Relaxed surfaces of Hf2N (P42/mnm)

Miller indices refer to the conventional cell with roughly a = 5.3 Å, c = 3.2 Å. A slab's termination, or an adsorbate's site, needn't be the most stable one. Unless it was free, the lattice is the bulk crystal's, which may come from another functional.

A (111) slab with Cl added as an adsorbate (1 Cl, 12 Hf and 6 N atoms), relaxed in r2SCAN with the first 7 atoms held:
19
Lattice="6.2381 0 0 1.693 6.0039 0 0 0 21.3734" pbc="T T F"
N 7.888 5.971 6.67
N 3.168 2.398 7.303
Hf 4.873 3.689 7.385
Hf 4.452 0.595 7.547
Hf 1.781 4.124 7.547
Hf 1.38 1.045 7.661
N 6.238 4.722 8.71
Hf 3.213 2.408 9.745
N 1.403 1.063 9.872
Hf 4.4 5.29 9.929
Hf 6.312 2.829 9.974
Hf 7.512 5.723 10.203
N 4.507 3.431 11.194
Hf 1.459 1.06 12.072
Hf 4.643 1.522 12.333
Hf 2.653 4.04 12.281
Hf 5.839 4.508 12.551
N 7.585 5.766 12.577
Cl 4.292 3.31 14.267

A (111) slab with Cl added as an adsorbate (1 Cl, 12 Hf and 6 N atoms), relaxed in r2SCAN with the first 7 atoms held:
19
Lattice="6.2381 0 0 1.693 6.0039 0 0 0 21.3734" pbc="T T F"
N 7.888 5.971 6.67
N 3.168 2.398 7.303
Hf 4.873 3.689 7.385
Hf 4.452 0.595 7.547
Hf 1.781 4.124 7.547
Hf 1.38 1.045 7.661
N 6.238 4.722 8.71
Hf 3.202 2.384 9.753
N 1.396 1.055 9.908
Hf 4.373 5.278 9.891
Hf 6.317 2.828 9.959
Hf 7.493 5.738 10.238
N 4.489 3.456 11.193
Hf 1.512 1.038 12.137
Hf 4.682 1.61 12.341
Hf 2.65 4.041 12.298
Hf 5.74 4.571 12.513
N 7.574 5.8 12.569
Cl 6.87 2.745 14.025

A (111) slab with Cl added as an adsorbate (1 Cl, 12 Hf and 6 N atoms), relaxed in r2SCAN with the first 11 atoms held:
19
Lattice="6.2381 0 0 1.693 6.0039 0 0 0 21.3734" pbc="T T F"
N 7.621 5.769 6.318
Hf 5.881 4.452 6.366
Hf 4.642 1.54 6.582
Hf 2.742 4.05 6.582
Hf 1.469 1.112 6.734
N 4.541 3.438 7.698
Hf 7.58 5.738 8.71
N 1.426 1.079 8.933
Hf 6.322 2.853 8.933
Hf 4.461 5.31 8.933
Hf 3.203 2.424 9.156
N 6.288 4.729 10.22
Hf 1.352 1.116 11.181
Hf 1.889 4.161 11.257
Hf 4.469 0.544 11.42
N 3.199 2.37 11.546
Hf 4.927 3.618 11.543
N 1.737 5.96 12.211
Cl 5.038 5.262 13.42

A (111) slab with Cl added as an adsorbate (1 Cl, 12 Hf and 6 N atoms), relaxed in r2SCAN with the first 11 atoms held:
19
Lattice="6.2381 0 0 1.693 6.0039 0 0 0 21.3734" pbc="T T F"
N 7.621 5.769 6.318
Hf 5.881 4.452 6.366
Hf 4.642 1.54 6.582
Hf 2.742 4.05 6.582
Hf 1.469 1.112 6.734
N 4.541 3.438 7.698
Hf 7.58 5.738 8.71
N 1.426 1.079 8.933
Hf 6.322 2.853 8.933
Hf 4.461 5.31 8.933
Hf 3.203 2.424 9.156
N 6.271 4.747 10.228
Hf 1.405 1.063 11.157
Hf 4.5 0.605 11.346
Hf 1.804 4.167 11.346
Hf 4.844 3.667 11.537
N 3.153 2.387 11.571
N 0.04 0.03 12.208
Cl 5.859 4.435 13.591

A (111) slab (12 Hf and 6 N atoms), relaxed in RPBE with the first 11 atoms held:
18
Lattice="6.3069 0 0 1.7085 6.0711 0 0 0 21.4405" pbc="T T F"
N 1.487 1.126 6.313
Hf 3.252 2.463 6.368
Hf 6.424 2.862 6.583
Hf 4.496 5.408 6.583
Hf 7.704 5.835 6.738
N 4.606 3.489 7.716
Hf 1.532 1.161 8.736
Hf 4.686 1.592 8.961
Hf 2.802 4.079 8.961
N 7.752 5.871 8.961
Hf 5.956 4.511 9.186
N 2.859 2.165 10.23
Hf 7.801 5.909 11.268
Hf 2.961 0.282 11.395
Hf 1.074 2.774 11.395
Hf 4.261 3.227 11.537
N 5.987 4.535 11.632
N 1.205 0.913 12.316

A (111) slab with N added as an adsorbate (12 Hf and 7 N atoms), relaxed in RPBE with the first 7 atoms held:
19
Lattice="6.3069 0 0 1.7085 6.0711 0 0 0 21.4405" pbc="T T F"
N 1.221 0.925 6.634
N 6 4.544 7.309
Hf 4.275 3.238 7.404
Hf 2.977 0.297 7.554
Hf 1.092 2.785 7.554
Hf 7.813 5.918 7.677
N 2.89 2.189 8.736
Hf 6.021 4.448 9.785
Hf 2.88 4.172 9.884
Hf 4.636 1.541 10.048
N 7.771 5.891 9.954
Hf 1.488 1.293 10.242
N 4.569 3.613 11.257
Hf 7.797 5.763 12.218
Hf 4.656 5.665 12.301
Hf 6.193 2.756 12.479
N 1.434 1.209 12.625
Hf 3.095 2.675 12.569
N 4.59 1.154 12.688

A (111) slab with N added as an adsorbate (12 Hf and 7 N atoms), relaxed in RPBE with the first 11 atoms held:
19
Lattice="6.3069 0 0 1.7085 6.0711 0 0 0 21.4405" pbc="T T F"
N 1.487 1.126 6.313
Hf 3.252 2.463 6.368
Hf 6.424 2.862 6.583
Hf 4.496 5.408 6.583
Hf 7.704 5.835 6.738
N 4.606 3.489 7.716
Hf 1.532 1.161 8.736
Hf 4.686 1.592 8.961
Hf 2.802 4.079 8.961
N 7.752 5.871 8.961
Hf 5.956 4.511 9.186
N 2.886 2.066 10.224
Hf 7.738 6.058 11.322
Hf 2.784 0.148 11.4
Hf 1.269 2.922 11.473
Hf 4.407 3.103 11.537
N 2.879 4.469 11.519
N 6.052 4.524 11.623
N 1.128 1.121 12.383

A (111) slab (12 Hf and 6 N atoms), relaxed in RPBE with the first 7 atoms held:
18
Lattice="6.3069 0 0 1.7085 6.0711 0 0 0 21.4405" pbc="T T F"
N 1.221 0.925 6.634
N 6 4.544 7.309
Hf 4.275 3.238 7.404
Hf 2.977 0.297 7.554
Hf 1.092 2.785 7.554
Hf 7.813 5.918 7.677
N 2.89 2.189 8.736
Hf 5.974 4.522 9.774
N 7.778 5.891 9.936
Hf 4.735 1.601 9.978
Hf 2.827 4.127 9.973
Hf 1.583 1.202 10.267
N 4.627 3.507 11.231
Hf 7.733 5.853 12.19
Hf 6.444 2.881 12.372
Hf 4.522 5.43 12.369
Hf 3.28 2.494 12.58
N 1.518 1.151 12.663

A (110) slab (8 Hf and 4 N atoms), relaxed in RPBE with the first 6 atoms held:
12
Lattice="3.2826 0 0 0 7.616 0 0 0 21.9278" pbc="T T F"
Hf 0 0 6.409
N 0 3.808 7.714
Hf 1.641 2.279 7.781
Hf 1.641 5.337 7.781
N 1.641 0 7.861
Hf 0 0 9.37
Hf 0 3.808 10.041
Hf 1.641 1.53 11.641
N 1.641 3.808 11.553
Hf 1.641 6.086 11.641
N 0 0 11.712
Hf 0 3.808 13.007

A (110) slab with N added as an adsorbate (16 Hf and 9 N atoms), relaxed in RPBE with the first 12 atoms held:
25
Lattice="6.5653 0 0 0 7.616 0 0 0 21.9278" pbc="T T F"
Hf 0 0 6.409
Hf 3.283 0 6.409
N 0 3.808 7.714
N 3.283 3.808 7.714
Hf 1.641 2.279 7.781
Hf 4.924 2.279 7.781
Hf 1.641 5.337 7.781
Hf 4.924 5.337 7.781
N 1.641 0 7.861
N 4.924 0 7.861
Hf 0 0 9.37
Hf 3.283 0 9.37
Hf 3.288 3.82 10.043
Hf 6.56 3.82 10.043
N 1.641 3.876 11.446
Hf 4.924 1.564 11.556
N 4.924 3.846 11.563
Hf 4.924 6.117 11.64
N 0.002 0 11.729
N 3.281 0 11.729
Hf 1.641 6.102 11.663
Hf 1.641 1.547 11.777
Hf 0.05 3.708 13.103
Hf 3.233 3.708 13.103
N 1.641 2.577 13.713

A (110) slab (16 Hf and 8 N atoms), relaxed in RPBE with the first 12 atoms held:
24
Lattice="6.5653 0 0 0 7.616 0 0 0 21.9278" pbc="T T F"
Hf 0 0 6.409
Hf 3.283 0 6.409
N 0 3.808 7.714
N 3.283 3.808 7.714
Hf 1.641 2.279 7.781
Hf 4.924 2.279 7.781
Hf 1.641 5.337 7.781
Hf 4.924 5.337 7.781
N 1.641 0 7.861
N 4.924 0 7.861
Hf 0 0 9.37
Hf 3.283 0 9.37
Hf 0 3.807 10.041
Hf 3.283 3.807 10.041
Hf 1.641 1.53 11.643
Hf 4.924 1.531 11.643
N 1.641 3.807 11.555
N 4.924 3.807 11.556
Hf 1.641 6.085 11.642
Hf 4.924 6.084 11.642
N 0 0 11.711
N 3.282 0 11.711
Hf 0.001 3.808 13.006
Hf 3.282 3.808 13.006

A (111) slab with Cl added as an adsorbate (1 Cl, 32 Hf and 16 N atoms), relaxed in r2SCAN with the first 25 atoms held:
49
Lattice="6.2381 0 0 2.852 12.0078 0 0 0 24.8406" pbc="T T F"
N 6.212 0.031 6.678
N 1.449 3.614 7.313
N 6.032 9.606 7.326
Hf 3.17 2.33 7.37
Hf 7.742 8.269 7.38
Hf 6.299 1.903 7.513
Hf 7.309 11.411 7.529
Hf 2.742 5.398 7.598
Hf 4.649 7.886 7.588
Hf 5.912 5.002 7.745
Hf 4.245 10.96 7.68
N 4.557 1.273 8.693
N 2.853 7.282 8.727
Hf 1.51 3.579 9.717
Hf 6.055 9.583 9.717
Hf 2.768 0.694 9.94
Hf 4.629 3.151 9.94
N 5.971 4.924 9.94
Hf 7.313 6.698 9.94
Hf 2.936 9.155 9.94
N 4.278 10.928 9.94
Hf 5.887 0.266 10.163
Hf 4.194 6.269 10.163
N 2.852 2.563 11.17
N 7.397 8.567 11.17
Hf 4.349 10.842 12.112
Hf 6.038 4.829 12.191
N 5.973 0.198 12.421
Hf 2.9 4.478 12.398
N 4.291 6.206 12.413
Hf 5.621 7.979 12.424
Hf 7.462 10.466 12.394
Hf 1.097 1.96 12.492
Hf 4.215 1.598 12.59
Hf 2.502 7.59 12.591
N 5.681 9.884 13.634
N 1.162 3.879 13.651
Hf 5.96 0.151 14.649
Hf 4.287 6.125 14.573
Hf 7.489 5.826 14.723
Hf 5.741 11.784 14.74
Hf 5.62 3.236 14.8
Hf 3.971 9.241 14.838
N 4.229 1.557 14.986
Hf 2.621 2.928 15.008
N 2.563 7.546 15.028
Hf 7.101 8.873 14.951
N 4.024 11.121 15.65
Cl 1.003 3.975 16.732

A (111) slab with Cl added as an adsorbate (1 Cl, 32 Hf and 16 N atoms), relaxed in r2SCAN with the first 25 atoms held:
49
Lattice="6.2381 0 0 2.852 12.0078 0 0 0 24.8406" pbc="T T F"
N 6.212 0.031 6.678
N 1.449 3.614 7.313
N 6.032 9.606 7.326
Hf 3.17 2.33 7.37
Hf 7.742 8.269 7.38
Hf 6.299 1.903 7.513
Hf 7.309 11.411 7.529
Hf 2.742 5.398 7.598
Hf 4.649 7.886 7.588
Hf 5.912 5.002 7.745
Hf 4.245 10.96 7.68
N 4.557 1.273 8.693
N 2.853 7.282 8.727
Hf 1.51 3.579 9.717
Hf 6.055 9.583 9.717
Hf 2.768 0.694 9.94
Hf 4.629 3.151 9.94
N 5.971 4.924 9.94
Hf 7.313 6.698 9.94
Hf 2.936 9.155 9.94
N 4.278 10.928 9.94
Hf 5.887 0.266 10.163
Hf 4.194 6.269 10.163
N 2.852 2.563 11.17
N 7.397 8.567 11.17
Hf 4.401 10.903 12.129
Hf 6.059 4.88 12.182
N 5.97 0.2 12.415
Hf 1.035 1.99 12.384
Hf 2.936 4.431 12.424
N 4.284 6.199 12.421
Hf 5.572 7.999 12.4
Hf 7.513 10.42 12.487
Hf 4.143 1.537 12.618
Hf 2.451 7.491 12.581
N 1.134 3.83 13.614
N 5.661 9.852 13.671
Hf 6.02 0.251 14.636
Hf 4.358 6.186 14.604
Hf 5.538 3.255 14.738
Hf 3.814 9.262 14.692
Hf 7.506 5.667 14.773
Hf 5.792 11.673 14.9
N 4.188 1.507 15.033
Hf 2.441 2.791 14.958
N 2.511 7.482 14.979
Hf 6.996 8.689 15.044
N 3.956 11.079 15.62
Cl 6.893 10.373 16.891

A (111) slab with Cl added as an adsorbate (1 Cl, 32 Hf and 16 N atoms), relaxed in r2SCAN with the first 25 atoms held:
49
Lattice="6.2381 0 0 2.852 12.0078 0 0 0 24.8406" pbc="T T F"
N 6.212 0.031 6.678
N 1.449 3.614 7.313
N 6.032 9.606 7.326
Hf 3.17 2.33 7.37
Hf 7.742 8.269 7.38
Hf 6.299 1.903 7.513
Hf 7.309 11.411 7.529
Hf 2.742 5.398 7.598
Hf 4.649 7.886 7.588
Hf 5.912 5.002 7.745
Hf 4.245 10.96 7.68
N 4.557 1.273 8.693
N 2.853 7.282 8.727
Hf 1.51 3.579 9.717
Hf 6.055 9.583 9.717
Hf 2.768 0.694 9.94
Hf 4.629 3.151 9.94
N 5.971 4.924 9.94
Hf 7.313 6.698 9.94
Hf 2.936 9.155 9.94
N 4.278 10.928 9.94
Hf 5.887 0.266 10.163
Hf 4.194 6.269 10.163
N 2.852 2.563 11.17
N 7.397 8.567 11.17
Hf 4.373 10.873 12.114
Hf 6.036 4.849 12.185
N 5.971 0.197 12.445
Hf 1.057 1.974 12.417
Hf 2.922 4.454 12.42
N 4.289 6.209 12.431
Hf 5.59 7.998 12.397
Hf 7.487 10.444 12.438
Hf 4.181 1.586 12.62
Hf 2.464 7.541 12.6
N 1.125 3.832 13.627
N 5.669 9.871 13.634
Hf 4.35 6.169 14.598
Hf 6.011 0.216 14.677
Hf 7.504 5.742 14.717
Hf 5.6 3.248 14.795
Hf 3.897 9.249 14.787
Hf 5.784 11.716 14.818
N 4.196 1.494 14.989
Hf 2.467 2.848 14.982
N 2.535 7.529 15.016
Hf 7.022 8.757 14.962
N 4.023 11.096 15.655
Cl 3.821 4.4 16.572

A (111) slab with O added as an adsorbate (32 Hf, 16 N and 1 O atoms), relaxed in r2SCAN with the first 25 atoms held:
49
Lattice="6.2381 0 0 2.852 12.0078 0 0 0 24.8406" pbc="T T F"
N 6.212 0.031 6.678
N 1.449 3.614 7.313
N 6.032 9.606 7.326
Hf 3.17 2.33 7.37
Hf 7.742 8.269 7.38
Hf 6.299 1.903 7.513
Hf 7.309 11.411 7.529
Hf 2.742 5.398 7.598
Hf 4.649 7.886 7.588
Hf 5.912 5.002 7.745
Hf 4.245 10.96 7.68
N 4.557 1.273 8.693
N 2.853 7.282 8.727
Hf 1.51 3.579 9.717
Hf 6.055 9.583 9.717
Hf 2.768 0.694 9.94
Hf 4.629 3.151 9.94
N 5.971 4.924 9.94
Hf 7.313 6.698 9.94
Hf 2.936 9.155 9.94
N 4.278 10.928 9.94
Hf 5.887 0.266 10.163
Hf 4.194 6.269 10.163
N 2.852 2.563 11.17
N 7.397 8.567 11.17
Hf 4.357 10.853 12.115
Hf 6.037 4.844 12.201
N 5.973 0.191 12.433
Hf 2.907 4.475 12.379
N 4.288 6.212 12.426
Hf 5.592 7.993 12.406
Hf 7.466 10.45 12.423
Hf 1.104 1.952 12.474
Hf 4.223 1.608 12.606
Hf 2.465 7.561 12.606
N 1.176 3.852 13.539
N 5.663 9.888 13.644
Hf 5.964 0.166 14.65
Hf 4.306 6.131 14.582
Hf 7.521 5.692 14.832
Hf 3.92 9.255 14.817
Hf 5.75 11.782 14.768
Hf 5.722 3.252 14.891
N 4.239 1.566 14.993
Hf 2.588 2.973 15.026
N 2.535 7.513 15.003
Hf 7.045 8.793 14.957
N 4.025 11.13 15.657
O 1.056 3.942 16.068

A (111) slab with O added as an adsorbate (32 Hf, 16 N and 1 O atoms), relaxed in r2SCAN with the first 25 atoms held:
49
Lattice="6.2381 0 0 2.852 12.0078 0 0 0 24.8406" pbc="T T F"
N 6.212 0.031 6.678
N 1.449 3.614 7.313
N 6.032 9.606 7.326
Hf 3.17 2.33 7.37
Hf 7.742 8.269 7.38
Hf 6.299 1.903 7.513
Hf 7.309 11.411 7.529
Hf 2.742 5.398 7.598
Hf 4.649 7.886 7.588
Hf 5.912 5.002 7.745
Hf 4.245 10.96 7.68
N 4.557 1.273 8.693
N 2.853 7.282 8.727
Hf 1.51 3.579 9.717
Hf 6.055 9.583 9.717
Hf 2.768 0.694 9.94
Hf 4.629 3.151 9.94
N 5.971 4.924 9.94
Hf 7.313 6.698 9.94
Hf 2.936 9.155 9.94
N 4.278 10.928 9.94
Hf 5.887 0.266 10.163
Hf 4.194 6.269 10.163
N 2.852 2.563 11.17
N 7.397 8.567 11.17
Hf 4.399 10.921 12.114
Hf 6.092 4.923 12.218
Hf 5.523 8.027 12.35
N 5.967 0.189 12.412
Hf 1.02 1.986 12.367
N 4.269 6.198 12.448
Hf 2.961 4.399 12.454
Hf 7.505 10.4 12.48
Hf 4.148 1.517 12.612
Hf 2.395 7.454 12.592
N 1.156 3.807 13.632
N 5.652 9.861 13.632
Hf 6.036 0.228 14.658
Hf 5.531 3.205 14.688
Hf 4.486 6.295 14.671
Hf 3.736 9.311 14.651
Hf 7.555 5.612 14.899
N 2.538 7.471 14.906
Hf 5.832 11.599 14.903
N 4.191 1.457 15.039
Hf 2.409 2.695 14.954
Hf 6.876 8.545 15.019
N 4.029 11.092 15.657
O 6.122 6.818 15.832

A (111) slab with OH added as an adsorbate (1 H, 32 Hf, 16 N and 1 O atoms), relaxed in r2SCAN with the first 25 atoms held:
50
Lattice="6.2381 0 0 2.852 12.0078 0 0 0 24.8406" pbc="T T F"
N 6.212 0.031 6.678
N 1.449 3.614 7.313
N 6.032 9.606 7.326
Hf 3.17 2.33 7.37
Hf 7.742 8.269 7.38
Hf 6.299 1.903 7.513
Hf 7.309 11.411 7.529
Hf 2.742 5.398 7.598
Hf 4.649 7.886 7.588
Hf 5.912 5.002 7.745
Hf 4.245 10.96 7.68
N 4.557 1.273 8.693
N 2.853 7.282 8.727
Hf 1.51 3.579 9.717
Hf 6.055 9.583 9.717
Hf 2.768 0.694 9.94
Hf 4.629 3.151 9.94
N 5.971 4.924 9.94
Hf 7.313 6.698 9.94
Hf 2.936 9.155 9.94
N 4.278 10.928 9.94
Hf 5.887 0.266 10.163
Hf 4.194 6.269 10.163
N 2.852 2.563 11.17
N 7.397 8.567 11.17
Hf 4.354 10.849 12.113
Hf 6.04 4.834 12.198
N 5.974 0.194 12.426
Hf 2.91 4.474 12.4
N 4.29 6.208 12.42
Hf 5.606 7.985 12.413
Hf 7.465 10.453 12.413
Hf 1.1 1.956 12.487
Hf 4.218 1.594 12.593
Hf 2.487 7.573 12.591
N 1.168 3.857 13.612
N 5.671 9.886 13.637
Hf 4.301 6.13 14.584
Hf 5.966 0.155 14.653
Hf 5.652 3.237 14.826
Hf 7.51 5.77 14.753
Hf 3.935 9.248 14.816
Hf 5.74 11.779 14.757
N 4.232 1.562 14.971
Hf 2.616 2.932 15.01
N 2.546 7.526 15.008
Hf 7.059 8.822 14.958
N 4.021 11.116 15.663
O 1.036 3.969 16.173
H 7.17 4.113 17.118
